Relaxed structures: P-3m1 BaMg2As2(0001) on Fddd Ag2SO4(001)

7 cells of BaMg2As2(0001) on 4 of Ag2SO4(001), with [1-540] along [100]; the film is strained by −0.8% and −2.3% in the plane and +1.0% along its normal. The learned potential PET-MAD placed the film on the substrate, for up to three pairs of terminations. DFT then relaxed up to 6 Å on each side of the interface, with the rest of the substrate held and the rest of the film rigid, and the same atoms of each slab alone.

The interface (48 Ag, 42 As, 21 Ba, 42 Mg, 96 O and 24 S atoms), relaxed in r2SCAN+rVV10:
273
Lattice="11.5486 0 0 -5.7743 10.1552 0 0 0 53.76" pbc="T T F"
O 2.289 1.649 6.505
O 8.063 1.649 6.505
O 0.593 3.422 6.507
O 6.367 3.422 6.507
O -0.598 6.727 6.505
O 5.176 6.727 6.505
O -2.295 8.5 6.507
O 3.48 8.5 6.507
S 1.445 2.54 7.336
S 7.219 2.54 7.336
S -1.443 7.617 7.336
S 4.332 7.617 7.336
Ag 4.267 0.809 7.435
Ag 10.041 0.809 7.435
Ag -1.372 4.308 7.429
Ag 4.402 4.308 7.429
Ag 1.38 5.886 7.435
Ag 7.154 5.886 7.435
Ag -4.259 9.386 7.429
Ag 1.515 9.386 7.429
O 0.576 1.674 8.21
O 6.351 1.674 8.21
O 2.321 3.407 8.198
O 8.095 3.407 8.198
O -2.311 6.751 8.21
O 3.464 6.751 8.21
O -0.567 8.484 8.198
O 5.208 8.484 8.198
O 3.74 0.867 9.798
O 9.514 0.867 9.798
O -0.854 4.212 9.797
O 4.92 4.212 9.797
O 0.853 5.945 9.798
O 6.627 5.945 9.798
O -3.741 9.289 9.797
O 2.033 9.289 9.797
Ag 0.043 1.814 10.581
Ag 5.817 1.814 10.581
Ag 2.838 3.274 10.574
Ag 8.613 3.274 10.574
Ag -2.844 6.892 10.581
Ag 2.93 6.892 10.581
Ag -0.049 8.352 10.574
Ag 5.726 8.352 10.574
S 2.887 0 10.65
S 8.661 0 10.65
S 0 5.078 10.65
S 5.774 5.078 10.65
O 2.043 0.868 11.511
O 7.817 0.868 11.511
O 0.844 4.21 11.511
O 6.618 4.21 11.511
O -0.844 5.945 11.511
O 4.93 5.945 11.511
O -2.043 9.287 11.511
O 3.731 9.287 11.511
O -0.6 1.671 12.948
O 5.175 1.671 12.948
O 3.487 3.407 12.948
O 9.261 3.407 12.948
O -3.487 6.749 12.948
O 2.288 6.749 12.948
O 0.599 8.484 12.948
O 6.374 8.484 12.948
Ag 1.444 0.698 13.806
Ag 7.218 0.698 13.806
S -1.444 2.539 13.806
S 4.331 2.539 13.806
Ag 1.444 4.38 13.806
Ag 7.218 4.38 13.806
Ag -1.444 5.776 13.806
Ag 4.331 5.776 13.806
S -4.331 7.616 13.806
S 1.444 7.616 13.806
Ag -1.444 9.457 13.806
Ag 4.331 9.457 13.806
O 3.487 1.671 14.665
O 9.261 1.671 14.665
O -0.6 3.407 14.665
O 5.175 3.407 14.665
O 0.599 6.749 14.665
O 6.374 6.749 14.665
O -3.487 8.484 14.665
O 2.288 8.484 14.665
O 0.844 0.868 16.102
O 6.618 0.868 16.102
O 2.043 4.21 16.102
O 7.817 4.21 16.102
O -2.043 5.945 16.102
O 3.731 5.945 16.102
O -0.844 9.287 16.102
O 4.93 9.287 16.102
S 0 0 16.961
S 5.774 0 16.961
Ag 2.887 1.841 16.961
Ag 8.662 1.841 16.961
Ag 0 3.237 16.961
Ag 5.774 3.237 16.961
S -2.887 5.078 16.961
S 2.887 5.078 16.961
Ag 0 6.918 16.961
Ag 5.774 6.918 16.961
Ag -2.887 8.314 16.961
Ag 2.887 8.314 16.961
O 4.93 0.868 17.819
O 10.704 0.868 17.819
O -2.043 4.21 17.819
O 3.731 4.21 17.819
O 2.043 5.945 17.819
O 7.817 5.945 17.819
O -4.93 9.287 17.819
O 0.844 9.287 17.819
O 5.338 6.47 19.215
O 3.773 8.34 19.181
O -2.392 8.652 19.174
O 0.685 3.397 19.285
O -0.693 6.92 19.313
O 2.55 1.849 19.438
O 8.232 1.452 19.666
O 6.906 3.455 19.781
Ag -1.399 4.6 20.014
S 4.616 7.473 20.05
Ag 10.585 0.84 20.067
Ag 4.719 4.116 20.061
Ag 7.642 5.946 20.078
Ag 1.605 6.162 20.073
S -1.434 7.969 20.096
Ag 1.741 9.206 20.102
S 1.69 2.812 20.21
Ag -4.171 9.796 20.179
Ag 4.733 1.173 20.274
S 7.636 2.444 20.603
O -0.494 8.978 20.628
O 5.601 8.338 20.749
O 2.529 3.879 20.812
O 3.781 6.749 21.032
O -2.199 7.318 21.185
O 1.001 2.053 21.295
O 8.7 3.129 21.389
O 6.694 1.758 21.544
O 3.218 0.234 22.039
O -0.229 4.663 21.986
O 0.635 6.953 22.099
O 10.216 0.653 22.264
O 7.298 5.807 22.322
O 5.303 4.373 22.444
O 2.497 9.289 22.356
Ag -4.715 8.307 22.728
S 0.245 5.748 22.84
S 3.692 9.822 23.054
S 6.32 5.114 23.193
Ag 3.258 6.79 23.437
S 3.21 0.225 23.487
Ag 9.715 2.905 23.514
O 4.573 8.705 23.471
Ag 0.868 2.611 23.58
O 1.501 5.263 23.582
O -0.696 6.054 23.931
O 1.778 0.129 23.97
O 3.844 1.471 24.014
Ag 6.766 1.632 23.962
Ag 3.56 3.99 24.047
O 5.651 6.19 23.994
Ag 0.827 8.536 24.038
O -1.824 9.202 24.033
O 7.053 4.185 24.09
Ag -2.862 6.688 24.171
O 8.982 0.381 24.276
Mg 1.103 5.309 25.581
Mg 8.36 3.947 25.658
Mg 0.741 0.556 25.765
As -0.452 3.094 25.818
Mg 4.451 2.114 25.918
Mg 5.469 6.733 25.898
Mg -1.853 8.517 25.969
Mg 2.48 9.748 25.956
As 3.679 4.728 26.511
As 0.638 7.809 26.518
As 7.017 1.873 26.596
As -3.514 6.368 26.651
As 4.779 9.062 26.917
As 2.97 0.441 27.168
Ba 9.67 1.41 28.726
Ba 3.024 7.18 28.745
Ba 2.141 2.882 28.815
Ba 6.281 4.311 28.765
Ba -1.078 5.818 28.757
Ba -4.398 8.617 28.917
Ba -0.224 10.123 28.869
As 0.56 0.918 30.937
As 4.685 2.369 30.937
As 8.809 3.819 30.937
As 1.385 5.27 30.937
As 5.51 6.721 30.937
As -1.914 8.171 30.937
As 2.21 9.622 30.937
Mg 3.041 0.429 31.741
Mg 7.166 1.88 31.741
Mg -0.258 3.331 31.741
Mg 3.866 4.781 31.741
Mg 7.991 6.232 31.741
Mg 0.567 7.683 31.741
Mg 4.691 9.133 31.741
Mg 0.552 0.921 33.646
Mg 4.677 2.372 33.646
Mg 8.801 3.823 33.646
Mg 1.377 5.273 33.646
Mg 5.502 6.724 33.646
Mg -1.923 8.175 33.646
Mg 2.202 9.626 33.646
As 3.036 0.433 34.451
As 7.16 1.884 34.451
As -0.264 3.334 34.451
As 3.861 4.785 34.451
As 7.985 6.236 34.451
As 0.561 7.687 34.451
As 4.686 9.137 34.451
Ba 9.635 1.401 36.598
Ba 2.211 2.852 36.598
Ba 6.335 4.303 36.598
Ba -1.089 5.753 36.598
Ba 3.035 7.204 36.598
Ba -4.389 8.655 36.598
Ba -0.264 10.106 36.598
As 0.56 0.918 38.745
As 4.685 2.369 38.745
As 8.809 3.819 38.745
As 1.385 5.27 38.745
As 5.51 6.721 38.745
As -1.914 8.171 38.745
As 2.21 9.622 38.745
Mg 3.041 0.429 39.549
Mg 7.166 1.88 39.549
Mg -0.258 3.331 39.549
Mg 3.866 4.781 39.549
Mg 7.991 6.232 39.549
Mg 0.567 7.683 39.549
Mg 4.691 9.133 39.549
Mg 0.552 0.921 41.454
Mg 4.677 2.372 41.454
Mg 8.801 3.823 41.454
Mg 1.377 5.273 41.454
Mg 5.502 6.724 41.454
Mg -1.923 8.175 41.454
Mg 2.202 9.626 41.454
As 3.036 0.433 42.259
As 7.16 1.884 42.259
As -0.264 3.334 42.259
As 3.861 4.785 42.259
As 7.985 6.236 42.259
As 0.561 7.687 42.259
As 4.686 9.137 42.259
Ba 9.641 1.402 44.392
Ba 2.217 2.853 44.392
Ba 6.342 4.304 44.392
Ba -1.083 5.754 44.392
Ba 3.042 7.205 44.392
Ba -4.382 8.656 44.392
Ba -0.258 10.107 44.392
As 0.564 0.912 46.608
As 4.688 2.362 46.608
As 8.813 3.813 46.608
As 1.389 5.264 46.608
As 5.513 6.715 46.608
As -1.911 8.165 46.608
As 2.214 9.616 46.608
Mg 3.045 0.423 47.219
Mg 7.17 1.874 47.219
Mg -0.254 3.325 47.219
Mg 3.87 4.775 47.219
Mg 7.995 6.226 47.219
Mg 0.57 7.677 47.219
Mg 4.695 9.128 47.219

The strained slab of P-3m1 BaMg2As2(0001) alone (42 As, 21 Ba and 42 Mg atoms), relaxed in r2SCAN+rVV10:
105
Lattice="11.5486 0 0 -5.7743 10.1552 0 0 0 34.56" pbc="T T F"
Mg 0.564 0.957 6.661
Mg 4.689 2.408 6.661
Mg 8.814 3.859 6.661
Mg 1.389 5.31 6.661
Mg 5.514 6.76 6.661
Mg -1.91 8.211 6.662
Mg 2.213 9.662 6.66
As 3.048 0.467 7.276
As 7.173 1.917 7.273
As -0.251 3.368 7.274
As 3.873 4.818 7.274
As -3.551 6.269 7.274
As 0.574 7.72 7.274
As 4.698 9.171 7.273
Ba 9.648 1.435 9.486
Ba 2.225 2.885 9.485
Ba 6.349 4.337 9.486
Ba -1.075 5.787 9.486
Ba 3.05 7.238 9.485
Ba -4.375 8.689 9.486
Ba -0.25 10.139 9.487
As 0.583 0.947 11.617
As 4.707 2.398 11.617
As 8.832 3.849 11.617
As 1.408 5.299 11.617
As 5.532 6.75 11.617
As -1.892 8.201 11.617
As 2.233 9.652 11.617
Mg 3.064 0.458 12.422
Mg 7.188 1.909 12.422
Mg -0.236 3.36 12.422
Mg 3.889 4.811 12.422
Mg -3.535 6.261 12.422
Mg 0.589 7.712 12.422
Mg 4.714 9.163 12.422
Mg 0.575 0.951 14.326
Mg 4.699 2.401 14.326
Mg 8.824 3.852 14.326
Mg 1.399 5.303 14.326
Mg 5.524 6.754 14.326
Mg -1.9 8.204 14.326
Mg 2.224 9.655 14.326
As 3.058 0.462 15.131
As 7.183 1.913 15.131
As -0.241 3.364 15.131
As 3.883 4.815 15.131
As -3.541 6.265 15.131
As 0.584 7.716 15.131
As 4.708 9.167 15.131
Ba 9.657 1.431 17.279
Ba 2.233 2.881 17.279
Ba 6.357 4.332 17.279
Ba -1.067 5.783 17.279
Ba 3.058 7.234 17.279
Ba -4.366 8.684 17.279
Ba -0.242 10.135 17.279
As 0.583 0.947 19.425
As 4.707 2.398 19.425
As 8.832 3.849 19.425
As 1.408 5.299 19.425
As 5.532 6.75 19.425
As -1.892 8.201 19.425
As 2.233 9.652 19.425
Mg 3.064 0.458 20.23
Mg 7.188 1.909 20.23
Mg -0.236 3.36 20.23
Mg 3.889 4.811 20.23
Mg -3.535 6.261 20.23
Mg 0.589 7.712 20.23
Mg 4.714 9.163 20.23
Mg 0.575 0.951 22.134
Mg 4.699 2.401 22.134
Mg 8.824 3.852 22.134
Mg 1.399 5.303 22.134
Mg 5.524 6.754 22.134
Mg -1.9 8.204 22.134
Mg 2.224 9.655 22.134
As 3.058 0.462 22.939
As 7.183 1.913 22.939
As -0.241 3.364 22.939
As 3.883 4.815 22.939
As -3.541 6.265 22.939
As 0.584 7.716 22.939
As 4.708 9.167 22.939
Ba 9.664 1.431 25.073
Ba 2.24 2.882 25.073
Ba 6.364 4.333 25.073
Ba -1.06 5.784 25.073
Ba 3.064 7.234 25.073
Ba -4.36 8.685 25.073
Ba -0.235 10.136 25.073
As 0.586 0.941 27.288
As 4.711 2.392 27.288
As 8.835 3.842 27.288
As 1.411 5.293 27.288
As 5.535 6.744 27.288
As -1.889 8.195 27.288
As 2.236 9.646 27.288
Mg 3.067 0.453 27.899
Mg 7.192 1.903 27.899
Mg -0.232 3.354 27.899
Mg 3.892 4.805 27.899
Mg -3.532 6.255 27.899
Mg 0.593 7.706 27.899
Mg 4.717 9.157 27.899
